Crystal record: Cs3Ga3SbAs2H3 (R3)

This crystal was derived from KGaPH (P3m1; itself a constructed crystal) by replacing K by Cs, then replacing P by Sb, then replacing 66.7% of the Sb by As in an ordered pattern.

How was it computed?
The DFT code relaxed the cell in HSE06, with the DFT code's soft PAW datasets, plane waves to 420 eV, Gaussian smearing of 0.02 eV. A copy was also relaxed with r2SCAN and the machine-learned potential PET-MAD-S 1.6.

Computing times, on virtual CPUs of a shared AMD EPYC server
Method | k-points | One run
HSE06 | 4×4×4 | 64 s on 4 CPUs
r2SCAN | 4×4×4 | 69 s on 1 CPU
PBE0-1/3 | 2×2×2 | 56 s on 1 CPU
PET-MAD-S 1.6 | n/a | under 1 s on 1 CPU
One run is the wall time to compute the 12-atom cell from scratch, at fixed geometry with those k-points, plus any analysis of its bands, orbitals and charges, which differs between methods. Semilocal runs correct the energies, forces and stresses of PBE0-1/3 for a coarse k-mesh, and a single run's time leaves them out.

Spin-orbit coupling is left out of the properties listed below, though the crystal holds Sb.

Where are the atoms?
The crystal is trigonal (R3). Its primitive cell in POSCAR format:
Cs3Ga3SbAs2H3
1.0
0 7.3471 0
6.3628 3.6736 0
-4.2419 0 -6.6641
H As Sb Cs Ga
3 2 1 3 3
Direct
0.4203 0.8674 0.7775
0.7565 0.1566 0.7775
0.0457 0.5311 0.7775
0.194 0.9454 0.418
0.8667 0.5999 0.3999
0.5276 0.2782 0.4173
0.026 0.9794 0.9846
0.3279 0.344 0.9846
0.6615 0.6458 0.9846
0.4932 0.7068 0.5327
0.8407 0.9994 0.5327
0.1334 0.3593 0.5327

What is known of its stability?
At 0 K, HSE06 finds no imaginary vibration at the zone centre.

What does the calculation predict?
Property | HSE06 | r2SCAN | PET-MAD-S 1.6
Band gap (eV) | 1.48 | 1.19 | n/a
Formation energy (eV/atom) | −0.409 | −0.460 | −0.457
Volume per atom (Å³) | 25.96 | 25.77 | 25.53
Bulk modulus (GPa) | n/a | n/a | 32

In HSE06 the gap is direct in this ordered cell. PBE0-1/3 typically makes a semiconductor's gap 1.1 eV too wide. The hybrid PBE0-1/3 in a DFT program disagrees on the band gap, giving 2.74 eV.